Relaxed structures from a DFT study of these cases:
- an O vacancy with added N near the interface of amorphous SiO2 on amorphous InGaZnO4
- an O vacancy near the interface of amorphous SiO2 on amorphous InGaZnO4

They can include metastable forms and reference structures, such as a clean host or a free molecule. Learned potentials proposed many of the starting structures, and made any amorphous part.

A periodic cell (Ga20In20NO149Si35Zn20, charge +3), relaxed in r2SCAN:
245
Lattice="11 0 0 0 11 0 0 0 26.3236" pbc="T T T"
Si 9.356 10.093 0.128
O 4.751 10.234 0.108
O 7.663 9.921 0.24
O 6.733 1.843 0.426
O 9.797 0.546 0.543
Zn 0.451 5.756 0.543
O 1.575 7.432 0.532
Zn 8.845 2.133 0.563
O 4.665 3.697 0.597
O 2.159 2.448 0.75
Ga 6.296 0.104 0.755
In 5.395 5.754 0.888
O 9.54 6.013 0.945
O 2.101 10.349 0.863
O 6.54 7.49 1.168
O 10.057 9.025 1.173
In 8.572 7.601 1.692
Zn 3.008 3.821 1.948
Ga 0.953 8.709 1.861
In 1.927 0.957 2.221
O 9.079 3.208 2.165
O 1.083 4.683 2.164
O 6.053 10.718 2.53
O 4.278 5.366 2.666
Zn 4.644 9.313 2.689
Ga 10.734 3.541 2.826
O 2.813 8.409 2.85
O 0.076 7.472 3.092
O 5.978 2.729 3.173
O 0.767 10.173 3.223
O 0.5 1.969 3.38
Zn 7.849 2.405 3.353
O 3.522 10.892 3.39
O 3.163 2.519 3.494
O 8.154 8.477 3.54
Ga 5.491 4.4 3.731
O 6.982 5.492 3.774
Zn 0.861 5.865 3.8
Zn 3.708 6.927 3.76
Zn 7.46 10.235 3.829
In 5.065 1.109 4.078
O 8.561 0.799 4.178
Ga 2.307 9.743 4.17
O 5.161 8.167 4.386
O 10.419 4.493 4.459
In 10.649 0.524 4.644
Zn 6.86 7.297 4.577
In 9.917 8.147 4.677
O 2.418 6.112 4.984
Ga 2.544 2.134 5.185
In 8.411 4.824 5.181
O 4.758 4.538 5.44
O 6.272 10.803 5.352
O 1.721 0.498 5.506
O 7.289 3.077 5.546
O 8.492 6.857 5.739
O 2.648 8.957 5.772
O 10.046 9.863 5.785
O 4.23 1.77 5.979
O 0.083 7.055 6.082
Zn 5.176 9.235 6.097
Zn 10.857 3.611 6.239
In 7.954 1.133 6.293
O 10.114 1.811 6.264
Ga 3.174 4.947 6.332
O 1.883 3.485 6.365
Ga 1.842 7.425 6.416
Ga 5.69 3.458 6.662
O 9.363 4.667 7.151
Ga 9.757 6.546 7.327
In 2.181 10.464 7.319
O 6.219 8.026 7.355
O 6.195 1.877 7.607
O 2.75 6.269 7.557
Zn 10.442 9.461 7.632
Ga 4.609 0.961 7.747
O 6.628 4.811 7.673
O 4.312 10.121 7.711
O 4.058 3.878 7.896
O 7.811 10.8 7.978
O 1.362 8.591 8.093
Zn 10.474 1.574 8.23
O 9.169 8.119 8.215
Ga 7.548 9.003 8.166
Ga 2.394 3.083 8.388
Zn 6.151 6.481 8.428
O 0.426 10.943 8.432
O 2.853 1.287 8.451
O 8.675 2.207 8.471
Ga 8.031 3.934 8.523
O 10.998 6.003 8.68
O 0.588 3.18 8.857
Ga 7.178 1.223 9.253
In 1.654 6.904 9.316
O 4.077 7.729 9.441
O 5.176 0.782 9.748
Zn 5.018 3.656 9.7
Ga 10.631 4.521 9.711
O 6.789 3.161 9.882
O 8.836 4.968 9.869
O 6.931 9.014 9.943
In 4.968 9.726 10.004
Zn 0.995 9.837 10.062
O 3.196 3.316 10.271
N 3.637 6.902 10.26
O 6.23 6.196 10.476
In 3.202 1.234 10.821
O 2.939 10.161 10.782
O 7.792 0.686 10.936
O 10.383 10.494 10.875
O 1.341 8.123 11.061
Ga 7.948 5.893 11.224
In 8.481 9.684 11.204
O 0.516 5.098 11.264
O 9.773 2.741 11.362
Zn 1.957 3.833 11.63
O 8.96 7.366 11.718
Ga 10.557 1.105 11.786
O 1.305 1.837 11.838
In 7.699 2.65 11.766
Ga 5.014 6.769 11.759
O 4.874 8.612 12.057
O 5.677 2.574 12.336
In 0.197 6.998 12.397
O 7.636 4.669 12.568
Zn 10.369 4.031 12.68
In 2.73 9.09 12.784
O 3.554 1.133 12.94
O 4.533 5.559 13.038
O 7.694 9.538 13.158
O 2.271 6.92 13.293
O 9.91 0.233 13.356
Si 5.043 1.552 13.467
O 2.332 4.187 13.474
O 5.906 0.177 13.554
O 10.493 8.56 13.624
Ga 5.81 9.267 13.63
O 10.243 5.659 13.694
Zn 8.593 7.888 13.66
O 1.37 10.425 13.701
Si 3.063 5.595 13.875
Zn 7.865 0.31 14.018
In 1.851 1.944 14.013
O 8.152 2.231 14.047
In 6.063 4.099 13.986
O 10.81 2.752 14.076
Si 10.83 10.076 14.089
O 6.462 7.572 14.205
O 4.064 9.262 14.505
O 5.009 2.482 14.759
Si 9.453 2.648 14.979
Si 9.739 5.578 15.243
O 3.407 5.671 15.442
O 8.576 6.753 15.361
O 9.092 4.136 15.523
Si 6.892 6.735 15.549
O 6.381 5.248 15.572
O 10.361 10.163 15.646
O 2.029 2.106 15.976
Si 4.015 9.755 16.089
O 9.718 1.654 16.212
O 10.984 5.846 16.19
O 5.402 10.582 16.222
O 2.718 10.63 16.418
O 7.885 10.88 16.356
Si 9.498 0.107 16.638
O 6.513 7.526 16.888
O 4.376 3.771 17.03
Si 3.557 5.141 16.989
Si 2.422 1.079 17.139
O 4.105 8.54 17.125
Si 6.496 0.224 17.217
O 6.271 1.815 17.352
O 2.056 4.97 17.579
Si 0.559 5.569 17.677
Si 5.186 7.565 17.841
Si 4.938 2.571 17.933
O 4.42 6.157 17.91
O 3.754 1.464 17.99
O 1.218 0.956 18.199
O 9.873 10.814 18.159
O 0.591 7.034 18.349
O 10.563 4.58 18.484
O 6.489 10.547 18.68
Si 10.879 0.743 19.059
O 10.031 2.103 19.281
O 5.748 8.103 19.263
O 5.359 3.136 19.392
O 2.636 8.105 19.66
Si 10.318 3.61 19.764
Si 1.186 7.393 19.796
Si 5.891 9.619 19.874
O 4.372 9.987 20.311
O 3.119 3.993 20.4
O 0.246 0.045 20.451
O 1.363 6.025 20.625
O 0.197 8.411 20.561
O 0.65 3.514 20.657
Si 4.701 3.877 20.659
O 9.112 4.167 20.716
O 5.223 5.403 20.861
Si 3.361 8.87 20.9
Si 1.784 4.547 21.095
O 6.759 9.758 21.222
Si 0.626 9.765 21.353
O 2.207 9.661 21.713
O 4.092 7.722 21.802
O 4.973 3.039 22.014
Si 5.013 6.423 22.099
Si 8.834 3.974 22.299
O 6.497 6.93 22.46
O 7.543 3.053 22.551
O 1.945 4.617 22.695
O 10.844 9.858 22.741
Si 6.762 10.367 22.749
O 6.077 0.831 22.8
O 8.917 8.045 22.894
Si 6.111 2.424 22.977
O 10.177 3.4 22.992
O 8.568 5.404 23.108
O 8.334 10.612 23.096
O 4.365 5.561 23.347
Si 7.868 6.89 23.267
Si 9.449 9.499 23.422
O 6.083 9.389 23.827
Si 2.925 5.009 23.899
O 5.77 2.823 24.522
Si 10.588 3.377 24.561
O 2.321 6.292 24.713
O 0.752 2.289 24.825
O 2.98 3.659 24.826
O 7.578 6.935 24.881
O 9.724 9.476 25.009
O 2.826 9.041 25.09
O 2.995 0.864 25.179
O 10.917 4.86 25.179
O 9.138 3.106 25.291
Si 2.255 2.321 25.444
In 8.713 5.207 25.576
In 6.13 8.437 25.601
Si 2.743 7.515 25.686
Si 3.149 10.413 25.925
Si 5.957 3.158 26.088
O 4.301 7.212 26.135
O 6.888 4.503 26.307

A periodic cell (Ga20In20NO149Si35Zn20, charge +3), relaxed in r2SCAN:
245
Lattice="11 0 0 0 11 0 0 0 26.3236" pbc="T T T"
O 6.881 4.511 0.015
Si 9.4 10.104 0.132
O 7.736 10.07 0.248
O 4.723 10.232 0.17
O 6.741 1.864 0.416
Zn 8.784 2.12 0.524
Zn 0.496 5.716 0.504
O 1.635 7.376 0.543
O 9.974 0.565 0.606
O 4.645 3.681 0.644
O 2.022 2.387 0.685
O 1.986 10.279 0.743
Ga 6.269 0.131 0.759
In 5.465 5.772 1.027
O 9.586 5.957 0.955
O 6.697 7.479 1.144
O 10.096 9.018 1.129
In 0.905 0.826 1.601
In 8.706 7.561 1.791
Zn 2.949 3.675 1.924
Ga 1.005 8.643 1.872
O 9.097 3.143 2.128
O 1.074 4.686 2.16
O 6.076 10.799 2.533
O 4.239 5.474 2.685
Zn 4.565 9.497 2.702
Ga 10.702 3.606 2.834
O 2.725 8.555 2.839
O 10.986 7.458 3.051
O 0.642 10.246 3.107
O 0.534 2.018 3.297
O 6.031 2.804 3.257
O 3.53 0.072 3.399
Zn 7.86 2.429 3.363
O 8.182 8.527 3.567
O 3.414 3.03 3.711
Zn 3.661 7.064 3.71
Ga 5.246 4.378 3.832
Zn 0.828 5.885 3.794
Zn 7.436 10.261 3.837
O 6.802 5.506 3.88
In 5.076 1.195 4.099
Ga 2.227 10.019 4.097
O 8.558 0.828 4.205
O 5.129 8.284 4.281
O 10.331 4.506 4.463
Zn 6.808 7.363 4.62
In 10.637 0.609 4.653
In 9.94 8.147 4.737
O 2.375 6.186 4.924
Ga 2.561 2.211 5.084
In 8.319 4.914 5.206
O 6.239 10.891 5.344
O 1.716 0.615 5.438
O 4.745 4.615 5.648
O 2.543 9.077 5.648
O 7.279 3.131 5.715
O 8.499 6.922 5.724
O 10.415 9.841 5.743
Zn 5.093 9.325 6.004
O 4.199 1.91 6.072
O 0.156 7.003 6.094
Ga 3.043 5.005 6.213
O 10.089 1.803 6.301
O 1.795 3.528 6.314
Zn 10.717 3.617 6.263
In 7.896 1.135 6.352
Ga 1.879 7.558 6.455
Ga 5.688 3.412 6.73
O 6.112 7.95 7.074
O 9.3 4.751 7.202
In 1.987 10.441 7.256
O 3.19 6.461 7.374
Ga 9.944 6.554 7.443
Zn 9.944 9.737 7.616
O 4.204 10.093 7.643
O 6.083 1.789 7.693
O 8.06 10.467 7.665
Ga 4.467 0.923 7.779
O 6.312 4.763 7.965
Zn 5.183 6.547 7.997
Ga 7.445 8.739 8.051
Ga 2.042 2.913 8.213
O 3.612 3.959 8.175
O 1.613 8.531 8.155
Zn 10.273 1.487 8.329
O 9.171 8.02 8.266
O 2.693 1.223 8.41
O 8.475 2.144 8.367
O 0.287 10.868 8.428
Ga 8.002 3.977 8.552
O 0.413 5.964 8.61
O 0.327 3.125 8.763
Ga 6.921 1.358 9.374
In 2.189 6.854 9.359
N 3.589 4.447 9.56
O 5.037 0.658 9.746
Ga 10.716 4.634 9.656
O 8.921 5.024 9.813
O 4.233 7.32 9.803
O 6.797 8.96 9.783
In 4.725 9.487 9.833
O 6.901 3.16 10.015
Zn 5.498 4.391 9.995
Zn 0.92 9.623 9.993
O 2.878 3.35 10.204
O 7.7 0.589 10.844
In 3.228 1.173 10.847
O 6.348 5.999 10.752
O 2.837 10.122 10.773
O 10.348 10.357 10.885
O 1.397 7.959 11.016
In 8.385 9.59 11.061
O 0.38 5.02 11.326
Ga 8.085 5.827 11.298
O 9.787 2.553 11.371
Ga 4.984 6.883 11.543
Zn 1.752 3.755 11.742
O 8.995 7.366 11.724
Ga 10.612 0.96 11.792
O 1.343 1.757 11.826
In 7.774 2.464 11.878
O 4.853 8.658 12.067
O 5.734 2.593 12.344
In 0.213 6.966 12.387
O 7.926 4.524 12.617
Zn 10.131 4.003 12.676
In 2.736 9.038 12.771
O 4.52 5.656 12.899
O 3.602 1.176 12.956
O 7.695 9.55 13.057
O 2.255 6.92 13.335
O 9.97 0.186 13.4
Si 5.088 1.588 13.503
O 2.411 4.168 13.47
O 5.95 0.214 13.615
Ga 5.818 9.293 13.607
O 10.289 5.647 13.712
Zn 8.621 7.937 13.662
O 10.535 8.519 13.661
O 1.419 10.391 13.725
Si 3.109 5.605 13.831
In 6.078 4.183 13.893
In 1.873 1.928 14.031
Zn 7.927 0.231 14.065
O 8.215 2.15 14.103
O 10.846 2.758 14.061
Si 10.885 10.027 14.125
O 6.548 7.672 14.278
O 4.094 9.278 14.514
O 5.065 2.568 14.755
Si 9.518 2.623 15.005
Si 9.784 5.566 15.248
O 3.512 5.648 15.395
O 8.632 6.748 15.38
O 9.149 4.114 15.543
O 6.416 5.284 15.503
Si 6.959 6.762 15.568
O 10.415 10.121 15.685
O 2.091 2.093 15.987
Si 4.067 9.747 16.097
O 9.809 1.629 16.236
O 0.032 5.846 16.19
O 5.447 10.586 16.249
O 7.944 10.867 16.382
O 2.768 10.613 16.457
Si 9.561 0.086 16.662
O 4.441 3.768 17.038
Si 3.626 5.137 16.952
O 6.596 7.483 16.952
O 4.179 8.528 17.127
Si 6.549 0.215 17.239
Si 2.479 1.07 17.154
O 6.33 1.807 17.381
O 2.12 4.974 17.538
Si 0.622 5.565 17.66
Si 4.992 2.569 17.942
O 4.466 6.147 17.906
Si 5.243 7.549 17.858
O 3.807 1.465 18.006
O 1.271 0.964 18.212
O 9.929 10.801 18.189
O 0.645 7.024 18.35
O 10.635 4.572 18.478
O 6.541 10.535 18.704
Si 10.933 0.749 19.066
O 10.076 2.103 19.284
O 5.777 8.093 19.294
O 5.396 3.133 19.41
O 2.676 8.091 19.671
Si 10.363 3.612 19.753
Si 1.217 7.397 19.797
Si 5.921 9.614 19.89
O 4.399 9.986 20.316
O 3.153 4.051 20.392
O 0.312 0.073 20.468
O 0.231 8.437 20.541
O 0.682 3.525 20.671
Si 4.73 3.886 20.66
O 9.132 4.166 20.68
O 1.364 6.047 20.663
O 5.298 5.395 20.881
Si 3.399 8.86 20.905
Si 1.81 4.567 21.1
Si 0.676 9.777 21.346
O 6.76 9.758 21.261
O 2.248 9.646 21.727
O 4.129 7.713 21.814
O 4.955 3.035 22.022
Si 5.062 6.423 22.107
Si 8.835 3.988 22.257
O 7.526 3.096 22.537
O 6.532 6.963 22.485
O 1.983 4.612 22.703
O 10.888 9.879 22.733
O 6.095 0.851 22.84
Si 6.788 10.389 22.774
O 8.958 8.081 22.91
Si 6.107 2.448 22.984
O 10.162 3.382 22.956
O 8.613 5.423 23.061
O 8.369 10.652 23.071
Si 7.923 6.903 23.255
O 4.415 5.549 23.35
Si 9.486 9.546 23.4
Si 2.982 4.981 23.896
O 6.15 9.429 23.9
O 5.772 2.86 24.532
Si 10.588 3.358 24.513
O 0.752 2.252 24.739
O 3.014 3.61 24.805
O 2.391 6.235 24.758
O 7.653 6.925 24.872
O 9.776 9.595 24.99
O 10.92 4.829 25.149
O 2.908 8.98 25.08
O 2.993 0.827 25.152
O 9.15 3.07 25.27
Si 2.25 2.289 25.38
In 8.718 5.191 25.589
In 6.198 8.395 25.623
Si 2.823 7.468 25.713
Si 3.147 10.377 25.908
Si 5.931 3.183 26.104
O 4.38 7.188 26.182

A periodic cell (Ga20In20NO149Si35Zn20, charge +4, net moment 1 μB), relaxed in r2SCAN:
245
Lattice="11 0 0 0 11 0 0 0 26.3236" pbc="T T T"
O 4.736 10.318 0.048
Si 9.307 10.181 0.136
O 7.646 10.143 0.227
O 6.694 1.932 0.475
Zn 0.4 5.783 0.522
O 1.57 7.477 0.52
Zn 8.736 2.194 0.638
O 4.594 3.721 0.643
O 9.905 0.612 0.656
O 1.954 10.359 0.681
Ga 6.201 0.213 0.794
O 2.07 2.434 0.783
In 5.349 5.823 0.863
O 9.464 6.069 0.918
O 9.959 9.063 1.133
O 6.457 7.707 1.264
In 0.878 0.855 1.601
Ga 0.798 8.716 1.748
In 8.568 7.576 1.865
Zn 2.885 3.787 2.05
O 0.965 4.713 2.096
O 9.005 3.198 2.239
Zn 5.28 8.896 2.479
O 3.286 8.714 2.596
O 6.044 10.741 2.563
O 4.395 5.514 2.667
Ga 10.667 3.59 2.866
O 10.985 7.498 2.988
O 0.825 10.155 3.046
O 5.913 2.8 3.241
O 0.444 1.961 3.292
Zn 7.824 2.488 3.552
Zn 3.787 7.134 3.637
O 8.227 8.553 3.636
O 3.244 0.66 3.668
Ga 5.552 4.534 3.766
Zn 0.756 5.894 3.755
Ga 2.553 9.935 3.772
O 7.082 5.577 3.88
Zn 7.508 10.275 3.922
O 2.865 3.599 4.021
In 5.207 1.078 4.129
O 8.578 0.824 4.273
O 5.303 8.196 4.372
O 10.407 4.496 4.482
O 2.398 6.34 4.681
In 10.053 8.207 4.74
In 10.652 0.67 4.794
Ga 2.617 2.045 4.921
Zn 6.926 7.368 4.92
In 8.449 4.922 5.335
O 6.262 10.831 5.407
O 4.883 4.695 5.511
O 2.655 9.13 5.45
O 7.335 3.073 5.561
Ga 3.031 4.863 5.614
O 1.527 0.914 5.789
O 8.632 6.984 5.798
O 10.549 9.862 5.808
O 4.253 2.011 6.008
O 0.26 7.001 6.012
Zn 5.038 9.304 6.046
Zn 10.792 3.616 6.332
Ga 2.038 7.503 6.285
O 9.978 1.841 6.433
In 7.896 1.155 6.489
O 1.812 3.705 6.474
Ga 5.747 3.393 6.569
O 6.104 7.931 7.091
In 1.916 10.387 7.118
O 9.439 4.782 7.185
O 3.221 6.231 7.15
Ga 10.009 6.595 7.386
O 4.079 10.227 7.587
O 6.073 1.845 7.705
Zn 9.973 9.766 7.681
O 8.09 10.437 7.688
Ga 4.426 1.038 7.777
O 6.342 4.727 7.769
Zn 5.133 6.363 7.846
O 1.728 8.475 7.941
Ga 7.471 8.692 8.068
Ga 1.937 3.186 8.22
O 9.217 8.042 8.278
Zn 10.216 1.516 8.453
O 0.362 10.884 8.486
O 2.86 1.676 8.618
O 8.363 2.186 8.57
O 0.337 6.037 8.646
O 0.254 3.112 8.892
Ga 7.644 3.947 8.853
In 2.167 6.86 9.205
O 2.598 4.555 9.428
Ga 6.811 1.371 9.524
Ga 10.582 4.679 9.607
O 5.053 0.577 9.725
O 4.223 7.294 9.656
N 3.875 4.155 9.761
O 8.794 5.052 9.776
O 6.787 8.915 9.787
In 4.695 9.458 9.752
Zn 0.925 9.644 10.021
O 6.634 3.137 10.272
O 2.812 10.119 10.713
In 3.192 1.161 10.762
O 3.725 3.387 10.874
O 1.418 7.938 10.943
O 10.332 10.332 10.908
O 7.627 0.57 10.986
O 6.333 5.868 10.955
In 8.367 9.569 11.061
O 0.319 4.997 11.291
O 9.789 2.464 11.387
Ga 8.11 5.821 11.353
Ga 4.943 6.916 11.39
Zn 1.79 3.796 11.583
Zn 5.495 4.194 11.697
O 9.042 7.365 11.708
Ga 10.646 0.927 11.8
O 1.36 1.797 11.786
In 7.822 2.474 11.97
O 4.798 8.664 11.986
In 0.217 6.95 12.335
O 8.219 4.466 12.575
O 4.276 5.657 12.602
Zn 10.177 4.002 12.656
In 2.704 9.018 12.724
O 3.63 1.206 12.85
O 5.913 2.695 12.902
O 7.701 9.434 13.078
O 9.936 0.184 13.427
O 2.319 4.165 13.427
O 2.181 6.955 13.379
O 5.992 0.127 13.509
Ga 5.806 9.197 13.531
Si 5.052 1.44 13.572
Zn 8.673 7.868 13.647
Si 3.056 5.603 13.736
O 10.557 8.517 13.656
O 1.401 10.413 13.671
O 10.404 5.643 13.768
Zn 7.961 0.145 13.988
In 1.917 2.017 13.982
O 10.823 2.719 14.064
Si 10.888 10.022 14.127
O 6.407 7.528 14.157
O 8.156 2.095 14.426
O 4.096 9.337 14.456
O 4.809 1.994 15.046
Si 9.609 2.6 15.112
Si 9.782 5.561 15.239
In 6.444 3.195 15.279
O 6.372 5.138 15.328
O 3.533 5.615 15.297
O 8.55 6.67 15.276
Si 6.868 6.629 15.417
O 9.16 4.092 15.608
O 10.43 10.118 15.698
O 2.005 2.108 15.969
Si 4.074 9.773 16.041
O 9.922 1.627 16.347
O 10.934 5.887 16.276
O 5.493 10.551 16.261
O 2.793 10.654 16.426
O 7.981 10.921 16.436
Si 9.611 0.074 16.708
O 6.518 7.352 16.812
Si 3.603 5.153 16.863
O 4.527 3.802 16.974
O 4.141 8.52 17.034
Si 2.44 1.091 17.12
Si 6.565 0.239 17.225
O 6.32 1.899 17.287
O 2.105 4.919 17.441
Si 0.623 5.547 17.68
Si 5.211 7.549 17.757
O 4.398 6.159 17.858
O 3.769 1.507 17.994
Si 4.932 2.596 17.973
O 1.271 0.964 18.222
O 9.953 10.773 18.237
O 0.719 6.999 18.37
O 10.667 4.559 18.541
O 6.5 10.697 18.731
Si 10.944 0.75 19.102
O 5.802 8.17 19.143
O 10.072 2.1 19.331
O 5.376 3.153 19.415
O 2.707 8.091 19.693
Si 10.357 3.608 19.816
Si 1.251 7.393 19.821
Si 5.916 9.649 19.838
O 4.405 9.999 20.306
O 3.118 4.016 20.38
O 0.33 0.085 20.505
O 0.259 8.44 20.548
Si 4.691 3.9 20.679
O 9.13 4.187 20.745
O 1.383 6.046 20.695
O 0.66 3.514 20.75
O 5.225 5.418 20.887
Si 3.411 8.883 20.92
Si 1.8 4.559 21.127
O 6.788 9.764 21.187
Si 0.69 9.777 21.367
O 2.264 9.667 21.743
O 4.146 7.753 21.838
O 4.934 3.059 22.035
Si 5.043 6.443 22.125
Si 8.819 4.027 22.325
O 6.535 6.949 22.453
O 7.495 3.158 22.589
O 1.999 4.611 22.722
Si 6.809 10.418 22.689
O 6.11 0.876 22.767
O 10.904 9.849 22.759
Si 6.086 2.463 22.994
O 10.13 3.407 23.037
O 8.937 8.101 22.982
O 8.387 10.684 22.993
O 8.582 5.46 23.169
Si 7.869 6.953 23.311
O 4.4 5.597 23.391
Si 9.479 9.582 23.406
O 6.162 9.439 23.787
Si 2.947 5.058 23.923
O 5.724 2.823 24.55
Si 10.556 3.404 24.596
O 2.318 6.345 24.71
O 0.734 2.329 24.867
O 2.969 3.733 24.889
O 7.521 7.002 24.921
O 2.867 9.082 25.032
O 9.726 9.7 24.999
O 2.996 0.946 25.16
O 10.864 4.904 25.172
O 9.126 3.112 25.362
Si 2.251 2.388 25.468
In 8.66 5.236 25.56
In 6.102 8.547 25.574
Si 2.747 7.577 25.664
Si 3.129 10.472 25.869
Si 5.876 3.211 26.11
O 4.315 7.276 26.097
O 6.806 4.574 26.286

A periodic cell (Ga20In20NO149Si35Zn20, charge +4, net moment 1 μB), relaxed in r2SCAN:
245
Lattice="11 0 0 0 11 0 0 0 26.3236" pbc="T T T"
Si 9.305 10.227 0.124
O 4.72 10.349 0.065
O 7.644 10.182 0.227
O 6.678 1.971 0.493
Zn 0.412 5.841 0.476
O 1.583 7.519 0.518
O 9.896 0.666 0.63
Zn 8.721 2.239 0.636
O 4.58 3.771 0.652
O 1.929 10.381 0.687
Ga 6.194 0.244 0.799
O 2.071 2.461 0.773
In 5.352 5.867 0.878
O 9.481 6.139 0.89
O 9.977 9.131 1.132
O 6.447 7.758 1.265
In 0.855 0.911 1.582
Ga 0.84 8.798 1.743
In 8.574 7.64 1.831
Zn 2.894 3.808 2.041
O 0.989 4.776 2.051
O 9.006 3.315 2.188
Zn 5.269 8.955 2.503
O 3.253 8.795 2.637
O 6.059 10.782 2.571
O 4.406 5.601 2.689
Ga 10.67 3.676 2.828
O 0.01 7.595 2.99
O 0.807 10.252 3.07
O 0.44 2.049 3.253
O 5.896 2.873 3.251
Zn 7.813 2.625 3.504
O 8.2 8.591 3.601
O 3.289 0.723 3.677
Zn 0.794 5.975 3.672
Zn 3.763 7.206 3.657
Ga 5.55 4.607 3.787
Ga 2.531 10.032 3.817
O 7.099 5.625 3.887
Zn 7.605 10.363 3.88
O 2.882 3.658 4.01
In 5.256 1.121 4.147
O 8.579 0.974 4.188
O 10.438 4.604 4.439
O 5.292 8.255 4.399
In 10.657 0.746 4.744
O 2.365 6.418 4.698
In 10.035 8.293 4.722
Ga 2.651 2.103 4.934
Zn 6.94 7.415 4.885
In 8.486 4.983 5.351
O 6.37 10.884 5.402
O 4.885 4.773 5.532
O 2.536 9.235 5.489
O 7.351 3.166 5.56
Ga 3.035 4.944 5.598
O 1.537 0.919 5.734
O 8.637 7.041 5.796
O 10.039 10.042 5.757
O 4.291 2.055 6.009
O 0.253 7.234 6.074
Zn 5.146 9.364 6.056
Zn 10.869 3.715 6.26
Ga 2.038 7.623 6.33
In 7.954 1.219 6.438
O 10.02 1.957 6.369
O 1.871 3.72 6.444
Ga 5.744 3.43 6.562
O 3.199 6.334 7.144
O 6.13 7.97 7.128
O 9.571 4.882 7.16
In 2.018 10.534 7.213
Ga 10.007 6.723 7.386
O 4.157 10.247 7.529
O 6.148 1.882 7.671
Zn 9.897 9.918 7.7
Ga 4.542 1.032 7.819
O 6.275 4.716 7.839
Zn 5.142 6.395 7.875
O 7.9 10.632 7.966
O 1.777 8.602 8.066
Ga 7.438 8.763 8.147
Ga 2.059 3.18 8.183
O 9.202 8.18 8.27
Zn 10.308 1.648 8.389
O 0.337 10.968 8.439
O 2.863 1.574 8.544
O 8.451 2.225 8.522
O 0.314 6.178 8.688
O 0.39 3.187 8.915
Ga 7.562 3.877 8.904
O 2.912 4.585 9.183
In 2.208 6.856 9.202
Ga 7.031 1.128 9.388
Ga 10.556 4.735 9.505
O 5.147 0.508 9.684
O 8.753 5.03 9.72
O 4.255 7.25 9.67
In 4.732 9.408 9.807
O 6.795 8.81 9.882
Zn 0.98 9.565 9.936
O 6.678 2.947 10.256
N 2.994 4.078 10.455
O 3.986 3.217 10.556
O 2.851 10.09 10.687
In 3.248 1.122 10.759
O 6.311 5.766 10.905
O 10.409 10.205 10.893
O 7.737 0.439 10.967
O 1.484 7.894 10.992
In 8.436 9.438 11.111
O 0.17 4.995 11.26
Ga 8.093 5.75 11.327
O 9.805 2.38 11.392
Ga 4.942 6.818 11.417
Zn 5.525 4.066 11.611
Zn 1.494 3.691 11.692
O 9.024 7.292 11.715
Ga 10.654 0.824 11.762
O 1.372 1.702 11.78
In 7.819 2.336 11.943
O 4.792 8.569 12.012
In 0.229 6.884 12.333
O 8.149 4.375 12.536
O 4.301 5.533 12.61
Zn 10.075 3.947 12.658
In 2.698 8.934 12.719
O 3.636 1.112 12.854
O 5.915 2.604 12.885
O 7.714 9.341 13.127
O 9.939 0.099 13.4
O 2.303 4.059 13.43
O 2.187 6.843 13.377
O 6.002 0.041 13.494
Si 5.061 1.354 13.568
Ga 5.81 9.106 13.55
Si 3.061 5.49 13.726
Zn 8.688 7.773 13.675
O 10.569 8.442 13.653
O 1.41 10.343 13.684
O 10.354 5.584 13.756
Zn 7.965 0.061 14.014
In 1.921 1.907 13.989
O 10.821 2.66 14.047
Si 10.89 9.951 14.12
O 6.391 7.42 14.161
O 8.161 2.023 14.417
O 4.095 9.264 14.465
O 4.825 1.917 15.04
Si 9.614 2.534 15.1
In 6.447 3.135 15.246
Si 9.778 5.492 15.246
O 3.54 5.519 15.288
O 8.549 6.606 15.308
O 6.388 5.068 15.441
Si 6.866 6.567 15.448
O 9.159 4.021 15.605
O 10.417 10.051 15.688
O 2.013 2.05 15.973
Si 4.071 9.713 16.047
O 9.936 1.563 16.333
O 10.952 5.818 16.254
O 5.492 10.492 16.26
O 2.791 10.598 16.427
O 7.979 10.87 16.427
Si 9.61 0.016 16.702
O 6.522 7.339 16.819
Si 3.609 5.093 16.862
O 4.506 3.73 16.981
Si 2.444 1.034 17.127
O 4.132 8.47 17.053
Si 6.562 0.188 17.219
O 6.318 1.845 17.291
O 2.112 4.892 17.457
Si 0.626 5.511 17.675
O 4.42 6.101 17.846
Si 5.212 7.504 17.767
O 3.774 1.439 18.004
Si 4.931 2.538 17.98
O 1.27 0.917 18.225
O 9.95 10.732 18.234
O 0.693 6.974 18.348
O 10.665 4.53 18.537
O 6.509 10.643 18.724
Si 10.935 0.72 19.095
O 5.794 8.124 19.16
O 10.069 2.074 19.319
O 5.361 3.108 19.423
O 2.682 8.067 19.669
Si 10.352 3.581 19.812
Si 1.226 7.373 19.799
Si 5.904 9.614 19.835
O 4.387 9.973 20.276
O 3.11 4.007 20.386
O 0.309 0.065 20.507
O 0.239 8.421 20.533
Si 4.683 3.878 20.678
O 9.12 4.165 20.734
O 1.356 6.024 20.671
O 0.652 3.491 20.752
O 5.232 5.394 20.878
Si 3.393 8.86 20.891
Si 1.786 4.547 21.122
O 6.76 9.761 21.192
Si 0.675 9.753 21.358
O 2.252 9.641 21.724
O 4.13 7.731 21.808
O 4.918 3.053 22.047
Si 5.038 6.432 22.105
Si 8.806 4.031 22.316
O 6.522 6.955 22.438
O 7.481 3.165 22.591
O 1.981 4.628 22.718
Si 6.799 10.426 22.688
O 6.104 0.884 22.79
O 10.901 9.827 22.756
Si 6.075 2.472 23.007
O 10.121 3.417 23.028
O 8.921 8.106 22.981
O 8.383 10.689 22.97
O 8.57 5.468 23.153
Si 7.853 6.957 23.302
O 4.392 5.6 23.378
Si 9.468 9.587 23.397
O 6.159 9.448 23.789
Si 2.938 5.073 23.913
O 5.716 2.847 24.563
Si 10.544 3.429 24.586
O 2.317 6.363 24.708
O 0.72 2.354 24.867
O 2.965 3.748 24.879
O 7.503 7.008 24.912
O 2.864 9.11 25.031
O 9.71 9.725 24.99
O 2.975 0.961 25.16
O 10.854 4.931 25.154
O 9.111 3.145 25.35
Si 2.24 2.41 25.459
In 8.654 5.262 25.563
In 6.098 8.57 25.576
Si 2.75 7.601 25.655
Si 3.117 10.494 25.876
Si 5.863 3.249 26.121
O 4.316 7.302 26.088
O 6.799 4.606 26.3
